Relaxed structures from a DFT study of CH4 adsorbed on fluorinated bixbyite In2O3(111), with 3.4 bridging F per nm²

They can include metastable forms and reference structures, such as a clean host or a free molecule. Learned potentials proposed many of the starting structures, and made any amorphous part.

A slab (CF12H4In48O66), relaxed in r2SCAN+rVV10 with the first 43 atoms held:
131
Lattice="14.3236 0 0 -7.1618 12.4046 0 0 0 26" pbc="T T F"
F 4.151 0.143 5.001
F 12.12 3.526 5
F 5.206 8.733 5
F -0.077 6.39 5.285
F 1.662 9.144 5.285
F -1.592 9.274 5.285
O 3.451 6.006 5.653
O -3.689 6.41 5.653
O 0.231 12.391 5.653
O 8.844 3.03 5.839
O 5.36 3.228 5.839
O 7.274 6.145 5.839
O 10.521 0.148 5.889
O 2.026 3.216 5.889
O 8.93 9.039 5.889
In -1.907 5.341 6.19
In 3.485 8.084 6.189
In -1.586 11.382 6.19
In 3.672 1.929 6.34
In 7.034 1.99 6.258
In 10.812 2.217 6.339
In 9.079 5.097 6.258
In 5.365 5.315 6.258
In 6.994 8.256 6.339
In -0.003 8.269 6.433
In 1.715 5.209 6.535
In -3.512 8.311 6.535
In 1.789 11.287 6.535
In 0.351 2.24 6.654
In -5.401 10.977 6.654
In 5.042 11.591 6.654
O 1.878 0.639 6.799
O 12.827 1.309 6.797
O 6.772 10.455 6.797
O -0.246 4.362 7.107
O 3.502 10.012 7.106
O -3.265 10.432 7.107
O 5.278 0.785 7.202
O 11.001 4.179 7.202
O 5.2 7.438 7.201
O -1.668 7.31 7.318
O 1.661 7.307 7.317
O -0.001 10.191 7.318
O 7.312 2.248 8.328
O 5.447 4.947 8.329
O 8.716 5.21 8.328
O 10.554 1.845 8.535
O 3.479 2.339 8.536
O 7.444 8.218 8.535
O 1.934 4.872 8.707
O -3.913 8.29 8.707
O 1.971 11.645 8.707
O 0.293 2.021 8.834
O -5.561 11.136 8.834
O 5.261 11.649 8.834
In 2.06 0.867 9.154
In 5.419 1.288 9.208
In 12.538 1.352 9.154
In 10.494 4.05 9.207
In 5.562 7.065 9.208
In 6.88 10.184 9.153
In 0 4.138 9.313
In -3.579 10.332 9.313
In 3.574 10.336 9.312
In 7.158 4.135 9.367
In 8.757 1.206 9.463
In 3.823 4.215 9.464
In 1.782 6.92 9.47
In 8.896 6.983 9.463
In -2.064 7.398 9.471
In 0.273 10.491 9.471
O -0.297 6.248 9.787
O 1.897 9.022 9.786
O -1.605 9.538 9.787
O -1.928 3.396 9.933
O 5.18 9.039 9.932
O -3.26 12.373 9.932
O 6.878 0.052 10.123
O 10.835 5.931 10.122
O 3.76 6.421 10.127
O 5.597 3.043 10.38
O 8.885 3.328 10.379
O 6.993 6.033 10.379
O 1.664 0.964 11.298
O 12.652 0.959 11.298
O 7.163 10.478 11.297
O 9.126 0.849 11.465
O 0.253 3.931 11.519
O 3.329 4.075 11.466
O 9.021 7.48 11.466
O -3.885 10.216 11.52
O 3.627 10.661 11.517
O 1.488 6.968 11.82
O -1.883 7.625 11.798
O 0.381 10.218 11.803
In -0.356 6.037 11.973
In 2.106 9.085 11.972
In -1.758 9.685 11.978
In -1.707 3.061 12.1
In 5.36 9.397 12.099
In -3.658 12.348 12.099
In 7.159 12.403 12.163
In 7.331 0.014 12.314
In 3.5 6.046 12.319
In 10.642 6.342 12.313
In 10.841 0.183 12.442
In 1.896 2.921 12.443
In 8.742 9.298 12.442
In 8.96 2.957 12.459
In 5.239 3.164 12.459
In 7.277 6.283 12.459
O -2.023 5.059 12.752
O 3.786 8.127 12.751
O -1.771 11.621 12.752
O 7.054 2.116 12.874
O 8.959 5.053 12.873
O 5.462 5.236 12.875
O 3.668 1.839 13.008
O 10.892 2.257 13.009
O 6.92 8.306 13.009
F 0.058 1.883 13.327
F -5.563 11.408 13.328
F 5.497 11.514 13.327
F 2.173 4.754 13.64
F -4.124 8.139 13.638
F 1.949 11.906 13.637
H 0.385 7.809 14.382
H -1.362 8.181 14.503
H -0.154 9.512 14.466
C -0.359 8.493 14.798
H -0.291 8.463 15.884

A slab (CF12H4In48O66), relaxed in r2SCAN+rVV10 with the first 43 atoms held:
131
Lattice="14.3236 0 0 -7.1618 12.4046 0 0 0 26" pbc="T T F"
F 4.151 0.143 5.001
F 12.12 3.526 5
F 5.206 8.733 5
F -0.077 6.39 5.285
F 1.662 9.144 5.285
F -1.592 9.274 5.285
O 3.451 6.006 5.653
O -3.689 6.41 5.653
O 0.231 12.391 5.653
O 8.844 3.03 5.839
O 5.36 3.228 5.839
O 7.274 6.145 5.839
O 10.521 0.148 5.889
O 2.026 3.216 5.889
O 8.93 9.039 5.889
In -1.907 5.341 6.19
In 3.485 8.084 6.189
In -1.586 11.382 6.19
In 3.672 1.929 6.34
In 7.034 1.99 6.258
In 10.812 2.217 6.339
In 9.079 5.097 6.258
In 5.365 5.315 6.258
In 6.994 8.256 6.339
In -0.003 8.269 6.433
In 1.715 5.209 6.535
In -3.512 8.311 6.535
In 1.789 11.287 6.535
In 0.351 2.24 6.654
In -5.401 10.977 6.654
In 5.042 11.591 6.654
O 1.878 0.639 6.799
O 12.827 1.309 6.797
O 6.772 10.455 6.797
O -0.246 4.362 7.107
O 3.502 10.012 7.106
O -3.265 10.432 7.107
O 5.278 0.785 7.202
O 11.001 4.179 7.202
O 5.2 7.438 7.201
O -1.668 7.31 7.318
O 1.661 7.307 7.317
O -0.001 10.191 7.318
O 7.311 2.248 8.328
O 5.446 4.947 8.329
O 8.716 5.21 8.327
O 10.553 1.845 8.535
O 3.479 2.339 8.536
O 7.444 8.218 8.535
O 1.934 4.872 8.707
O -3.913 8.29 8.707
O 1.971 11.645 8.707
O 0.293 2.021 8.834
O -5.56 11.136 8.835
O 5.261 11.649 8.834
In 2.06 0.866 9.154
In 5.419 1.289 9.208
In 12.538 1.352 9.154
In 10.494 4.05 9.207
In 5.561 7.065 9.208
In 6.88 10.184 9.153
In 0 4.138 9.312
In -3.579 10.332 9.315
In 3.574 10.336 9.311
In 7.158 4.135 9.367
In 8.756 1.206 9.463
In 3.823 4.215 9.465
In 1.782 6.92 9.47
In 8.896 6.983 9.463
In -2.064 7.399 9.472
In 0.273 10.491 9.472
O -0.296 6.248 9.786
O 1.898 9.022 9.786
O -1.605 9.539 9.789
O -1.927 3.396 9.932
O 5.18 9.039 9.932
O -3.26 12.373 9.932
O 6.878 0.053 10.123
O 10.835 5.931 10.121
O 3.759 6.422 10.128
O 5.597 3.044 10.38
O 8.884 3.328 10.379
O 6.993 6.034 10.379
O 1.664 0.964 11.298
O 12.652 0.959 11.298
O 7.163 10.478 11.297
O 9.126 0.849 11.465
O 0.253 3.931 11.518
O 3.328 4.076 11.466
O 9.021 7.481 11.466
O -3.884 10.215 11.522
O 3.627 10.662 11.517
O 1.484 6.971 11.827
O -1.885 7.623 11.795
O 0.382 10.219 11.803
In -0.358 6.036 11.971
In 2.107 9.086 11.973
In -1.756 9.684 11.982
In -1.706 3.06 12.1
In 5.36 9.398 12.099
In -3.657 12.348 12.099
In 14.322 -0.001 12.163
In 7.331 0.015 12.313
In 3.498 6.047 12.322
In 10.641 6.342 12.312
In 10.841 0.183 12.442
In 1.896 2.921 12.443
In 8.742 9.299 12.442
In 8.96 2.957 12.459
In 5.239 3.165 12.46
In 7.277 6.283 12.459
O -2.024 5.058 12.752
O 3.788 8.127 12.75
O -1.77 11.623 12.751
O 7.054 2.117 12.874
O 8.959 5.053 12.873
O 5.461 5.237 12.875
O 3.668 1.84 13.008
O 10.892 2.257 13.009
O 6.92 8.307 13.009
F 0.058 1.883 13.327
F -5.564 11.407 13.328
F 5.497 11.514 13.327
F 2.176 4.751 13.642
F -4.125 8.139 13.638
F 1.949 11.907 13.636
H 0.165 7.954 14.373
H -1.581 8.329 14.522
H -0.363 9.658 14.493
C -0.572 8.633 14.808
H -0.493 8.586 15.892

A slab (CF12H4In48O66), relaxed in r2SCAN+rVV10 with the first 43 atoms held:
131
Lattice="14.3236 0 0 -7.1618 12.4046 0 0 0 26" pbc="T T F"
F 4.151 0.143 5.001
F 12.12 3.526 5
F 5.206 8.733 5
F -0.077 6.39 5.285
F 1.662 9.144 5.285
F -1.592 9.274 5.285
O 3.451 6.006 5.653
O -3.689 6.41 5.653
O 0.231 12.391 5.653
O 8.844 3.03 5.839
O 5.36 3.228 5.839
O 7.274 6.145 5.839
O 10.521 0.148 5.889
O 2.026 3.216 5.889
O 8.93 9.039 5.889
In -1.907 5.341 6.19
In 3.485 8.084 6.189
In -1.586 11.382 6.19
In 3.672 1.929 6.34
In 7.034 1.99 6.258
In 10.812 2.217 6.339
In 9.079 5.097 6.258
In 5.365 5.315 6.258
In 6.994 8.256 6.339
In -0.003 8.269 6.433
In 1.715 5.209 6.535
In -3.512 8.311 6.535
In 1.789 11.287 6.535
In 0.351 2.24 6.654
In -5.401 10.977 6.654
In 5.042 11.591 6.654
O 1.878 0.639 6.799
O 12.827 1.309 6.797
O 6.772 10.455 6.797
O -0.246 4.362 7.107
O 3.502 10.012 7.106
O -3.265 10.432 7.107
O 5.278 0.785 7.202
O 11.001 4.179 7.202
O 5.2 7.438 7.201
O -1.668 7.31 7.318
O 1.661 7.307 7.317
O -0.001 10.191 7.318
O 7.312 2.245 8.328
O 5.449 4.945 8.328
O 8.717 5.209 8.328
O 10.554 1.845 8.536
O 3.48 2.339 8.536
O 7.445 8.218 8.535
O 1.934 4.872 8.707
O -3.913 8.29 8.708
O 1.971 11.645 8.707
O 0.293 2.022 8.835
O -5.561 11.137 8.834
O 5.26 11.649 8.834
In 2.06 0.867 9.154
In 5.42 1.286 9.208
In 12.538 1.352 9.155
In 10.494 4.05 9.208
In 5.565 7.064 9.207
In 6.879 10.184 9.154
In -0.001 4.14 9.313
In -3.581 10.332 9.312
In 3.573 10.336 9.312
In 7.159 4.133 9.367
In 8.758 1.205 9.465
In 3.824 4.214 9.463
In 1.782 6.919 9.471
In 8.897 6.982 9.463
In -2.064 7.397 9.472
In 0.273 10.49 9.471
O -0.3 6.247 9.787
O 1.896 9.025 9.786
O -1.605 9.538 9.787
O -1.928 3.396 9.933
O 5.18 9.039 9.932
O -3.261 12.373 9.932
O 6.878 0.048 10.127
O 10.835 5.931 10.124
O 3.765 6.419 10.122
O 5.598 3.042 10.379
O 8.885 3.327 10.38
O 6.995 6.032 10.379
O 1.663 0.965 11.298
O 12.652 0.96 11.298
O 7.162 10.479 11.298
O 9.126 0.847 11.466
O 0.253 3.933 11.519
O 3.33 4.074 11.466
O 9.021 7.48 11.466
O -3.889 10.216 11.518
O 3.626 10.659 11.518
O 1.495 6.963 11.799
O -1.882 7.627 11.804
O 0.379 10.211 11.817
In -0.351 6.04 11.977
In 2.106 9.08 11.973
In -1.763 9.687 11.974
In -1.707 3.063 12.1
In 5.359 9.397 12.099
In -3.661 12.349 12.1
In 14.321 -0.001 12.163
In 7.332 0.009 12.319
In 3.505 6.046 12.313
In 10.642 6.343 12.315
In 10.841 0.182 12.443
In 1.895 2.923 12.442
In 8.741 9.298 12.442
In 8.959 2.956 12.459
In 5.239 3.162 12.459
In 7.278 6.282 12.459
O -2.021 5.061 12.753
O 3.787 8.124 12.752
O -1.774 11.621 12.752
O 7.054 2.113 12.875
O 8.96 5.052 12.874
O 5.463 5.234 12.874
O 3.666 1.841 13.009
O 10.892 2.258 13.008
O 6.918 8.305 13.009
F 0.059 1.884 13.328
F -5.563 11.409 13.327
F 5.497 11.514 13.327
F 2.168 4.765 13.636
F -4.127 8.141 13.637
F 1.952 11.909 13.64
H -0.997 7.64 14.447
H 0.207 8.961 14.402
H 0.758 7.26 14.481
C -0.014 7.965 14.793
H -0.026 8.011 15.879

A slab (CF12H4In48O66), relaxed in r2SCAN+rVV10 with the first 43 atoms held:
131
Lattice="14.3236 0 0 -7.1618 12.4046 0 0 0 26" pbc="T T F"
F 4.151 0.143 5.001
F 12.12 3.526 5
F 5.206 8.733 5
F -0.077 6.39 5.285
F 1.662 9.144 5.285
F -1.592 9.274 5.285
O 3.451 6.006 5.653
O -3.689 6.41 5.653
O 0.231 12.391 5.653
O 8.844 3.03 5.839
O 5.36 3.228 5.839
O 7.274 6.145 5.839
O 10.521 0.148 5.889
O 2.026 3.216 5.889
O 8.93 9.039 5.889
In -1.907 5.341 6.19
In 3.485 8.084 6.189
In -1.586 11.382 6.19
In 3.672 1.929 6.34
In 7.034 1.99 6.258
In 10.812 2.217 6.339
In 9.079 5.097 6.258
In 5.365 5.315 6.258
In 6.994 8.256 6.339
In -0.003 8.269 6.433
In 1.715 5.209 6.535
In -3.512 8.311 6.535
In 1.789 11.287 6.535
In 0.351 2.24 6.654
In -5.401 10.977 6.654
In 5.042 11.591 6.654
O 1.878 0.639 6.799
O 12.827 1.309 6.797
O 6.772 10.455 6.797
O -0.246 4.362 7.107
O 3.502 10.012 7.106
O -3.265 10.432 7.107
O 5.278 0.785 7.202
O 11.001 4.179 7.202
O 5.2 7.438 7.201
O -1.668 7.31 7.318
O 1.661 7.307 7.317
O -0.001 10.191 7.318
O 7.312 2.244 8.329
O 5.449 4.944 8.327
O 8.717 5.208 8.328
O 10.554 1.844 8.536
O 3.48 2.339 8.536
O 7.445 8.218 8.535
O 1.933 4.872 8.707
O -3.912 8.29 8.708
O 1.971 11.645 8.707
O 0.293 2.022 8.835
O -5.562 11.137 8.834
O 5.261 11.65 8.834
In 2.059 0.868 9.153
In 5.42 1.285 9.209
In 12.539 1.352 9.154
In 10.494 4.05 9.208
In 5.565 7.064 9.206
In 6.879 10.184 9.153
In -0.002 4.141 9.315
In -3.581 10.332 9.312
In 3.574 10.337 9.312
In 7.159 4.133 9.367
In 8.758 1.204 9.465
In 3.824 4.214 9.463
In 1.781 6.919 9.471
In 8.897 6.982 9.463
In -2.064 7.397 9.472
In 0.273 10.489 9.47
O -0.301 6.247 9.789
O 1.894 9.026 9.785
O -1.605 9.538 9.787
O -1.928 3.396 9.932
O 5.18 9.039 9.931
O -3.261 12.372 9.932
O 6.878 0.045 10.128
O 10.834 5.932 10.123
O 3.765 6.419 10.121
O 5.598 3.041 10.38
O 8.885 3.326 10.38
O 6.994 6.031 10.379
O 1.663 0.966 11.297
O 12.652 0.96 11.298
O 7.162 10.479 11.297
O 9.125 0.845 11.466
O 0.252 3.934 11.522
O 3.33 4.074 11.465
O 9.021 7.48 11.465
O -3.89 10.216 11.517
O 3.626 10.66 11.518
O 1.498 6.962 11.794
O -1.883 7.628 11.806
O 0.378 10.205 11.828
In -0.351 6.043 11.984
In 2.109 9.079 11.97
In -1.765 9.688 11.973
In -1.709 3.064 12.099
In 5.361 9.398 12.099
In -3.662 12.349 12.099
In 14.321 0 12.163
In 7.333 0.007 12.322
In 3.506 6.046 12.311
In 10.641 6.343 12.313
In 10.841 0.183 12.443
In 1.895 2.923 12.441
In 8.74 9.298 12.442
In 8.958 2.955 12.46
In 5.239 3.161 12.459
In 7.278 6.282 12.458
O -2.025 5.06 12.75
O 3.79 8.124 12.751
O -1.775 11.622 12.75
O 7.053 2.112 12.876
O 8.959 5.051 12.874
O 5.463 5.233 12.874
O 3.665 1.841 13.01
O 10.891 2.258 13.008
O 6.918 8.305 13.009
F 0.06 1.883 13.328
F -5.563 11.41 13.327
F 5.497 11.514 13.327
F 2.169 4.765 13.638
F -4.131 8.139 13.637
F 1.955 11.915 13.642
H 0.203 8.471 14.385
H 0.728 6.765 14.536
H -1.027 7.18 14.507
C -0.03 7.497 14.82
H -0.028 7.588 15.904
